Relaxed structures from a DFT study of S at the Σ17 (410)[001] symmetric tilt grain boundary in fcc Cu

They can include metastable forms and reference structures, such as a clean host or a free molecule. Learned potentials proposed many of the starting structures, and made any amorphous part.

A bicrystal and its third vector (Cu161S), relaxed in r2SCAN:
162
Lattice="5.3635 -7.3714 0.0106 5.3635 7.3714 -0.0107 -0.0003 -0.0345 23.9999" pbc="T T T"
Cu 3.586 -4.214 0.011
Cu 1.794 -2.367 0.013
Cu 5.368 -2.365 0.012
Cu 8.947 -2.365 0.012
Cu 3.58 -0.561 0.012
Cu 7.157 -0.563 0.013
Cu 5.367 3.158 0.004
Cu 5.371 6.81 0.002
Cu 5.371 -5.792 1.166
Cu 3.579 1.579 1.155
Cu 7.157 1.577 1.157
Cu 5.369 -0.207 1.548
Cu 8.945 -0.207 1.548
Cu 1.794 -0.206 1.551
Cu 3.58 -2.042 1.87
Cu 7.157 -2.044 1.87
Cu 5.37 5.329 1.859
Cu 5.367 -3.658 2.211
Cu 3.583 3.713 2.2
Cu 7.156 3.709 2.206
Cu 1.793 2.01 2.741
Cu 5.369 2.007 2.742
Cu 8.945 2.006 2.743
Cu 5.368 -7.178 3.226
Cu 3.583 0.194 3.216
Cu 7.157 0.194 3.214
Cu 1.793 -1.551 3.64
Cu 5.368 -1.55 3.636
Cu 8.946 -1.55 3.636
Cu 3.577 -3.249 4.047
Cu 7.157 -3.25 4.045
Cu 5.372 4.122 4.036
Cu 3.581 2.406 4.446
Cu 5.369 -4.965 4.456
Cu 7.157 2.4 4.454
Cu 1.793 0.652 4.903
Cu 5.367 0.651 4.909
Cu 8.946 0.651 4.909
Cu 3.581 -1.099 5.382
Cu 7.156 -1.094 5.371
Cu 5.369 6.273 5.371
Cu 5.365 -2.826 5.801
Cu 3.584 4.546 5.79
Cu 7.157 4.548 5.809
Cu 3.584 -4.548 6.207
Cu 7.156 -4.546 6.206
Cu 5.365 2.824 6.197
Cu 5.374 -6.268 6.635
Cu 3.575 1.103 6.624
Cu 7.156 1.096 6.63
Cu 5.365 -0.652 7.098
Cu 8.948 -0.651 7.098
Cu 1.793 -0.645 7.093
Cu 7.156 -2.403 7.521
Cu 3.595 -2.414 7.568
Cu 5.354 4.958 7.557
Cu 5.375 -4.115 7.979
Cu 7.156 3.24 7.96
Cu 3.573 3.256 7.968
Cu 1.792 1.565 8.379
Cu 5.354 1.558 8.364
Cu 8.958 1.557 8.365
Cu 3.567 -0.202 8.787
Cu 7.155 -0.158 8.775
Cu 5.381 7.169 8.776
Cu 1.793 -2.023 9.233
Cu 5.361 -1.996 9.279
Cu 8.952 -1.996 9.278
Cu 3.587 -3.724 9.824
Cu 7.155 -3.713 9.826
Cu 5.362 3.647 9.814
Cu 7.156 2.044 10.142
Cu 5.377 -5.325 10.179
Cu 3.57 2.046 10.168
Cu 1.792 0.209 10.449
Cu 5.318 0.232 10.44
Cu 8.993 0.232 10.441
S 7.159 -1.577 10.78
Cu 3.516 -1.598 10.864
Cu 5.433 5.773 10.853
Cu 5.384 -6.848 12.025
Cu 3.564 0.524 12.014
Cu 7.155 0.494 11.977
Cu 1.791 2.314 12.038
Cu 5.406 2.274 12.008
Cu 8.904 2.274 12.008
Cu 7.155 4.158 12.024
Cu 5.226 -3.322 12.228
Cu 3.721 4.05 12.218
Cu 7.156 -1.698 13.046
Cu 3.548 -1.626 13.18
Cu 5.4 5.746 13.169
Cu 5.361 0.13 13.534
Cu 8.95 0.13 13.534
Cu 1.792 0.153 13.568
Cu 5.355 -5.393 13.899
Cu 7.155 1.937 13.868
Cu 3.592 1.979 13.888
Cu 3.55 -3.775 14.227
Cu 7.155 -3.781 14.234
Cu 5.398 3.596 14.216
Cu 5.378 -2.088 14.724
Cu 8.934 -2.088 14.724
Cu 1.792 -2.059 14.794
Cu 3.587 -0.26 15.241
Cu 7.155 -0.304 15.185
Cu 5.36 7.111 15.23
Cu 1.792 1.484 15.649
Cu 5.377 1.473 15.632
Cu 8.935 1.473 15.632
Cu 7.156 3.178 16.041
Cu 5.361 -4.19 16.066
Cu 3.587 3.182 16.055
Cu 3.59 -2.47 16.471
Cu 7.156 -2.481 16.469
Cu 5.358 4.901 16.46
Cu 1.792 -0.718 16.937
Cu 5.379 -0.732 16.915
Cu 8.933 -0.731 16.915
Cu 5.359 -6.347 17.39
Cu 3.589 1.025 17.379
Cu 7.156 1.011 17.359
Cu 3.573 -4.619 17.814
Cu 7.156 -4.618 17.817
Cu 5.375 2.752 17.803
Cu 5.369 -2.897 18.223
Cu 3.579 4.474 18.213
Cu 7.156 4.476 18.207
Cu 3.585 -1.168 18.645
Cu 7.156 -1.175 18.647
Cu 5.364 6.203 18.635
Cu 1.793 0.582 19.095
Cu 5.374 0.576 19.089
Cu 8.938 0.576 19.089
Cu 7.156 2.325 19.548
Cu 5.366 -5.04 19.564
Cu 3.583 2.332 19.553
Cu 3.58 -3.322 19.978
Cu 7.156 -3.324 19.981
Cu 5.369 4.05 19.967
Cu 1.793 -1.618 20.385
Cu 5.368 -1.622 20.39
Cu 8.945 -1.622 20.39
Cu 5.366 -7.249 20.798
Cu 3.583 0.123 20.787
Cu 7.156 0.119 20.79
Cu 1.793 1.936 21.26
Cu 5.371 1.933 21.256
Cu 8.942 1.933 21.257
Cu 5.366 -3.731 21.812
Cu 3.583 3.641 21.802
Cu 7.156 3.641 21.793
Cu 5.369 5.258 22.146
Cu 3.58 -2.114 22.157
Cu 7.157 -2.116 22.156
Cu 1.793 -0.276 22.474
Cu 5.369 -0.278 22.477
Cu 8.944 -0.278 22.478
Cu 3.582 1.508 22.845
Cu 7.156 1.508 22.848
Cu 5.368 -5.863 22.856
Cu 7.158 -4.246 24.003
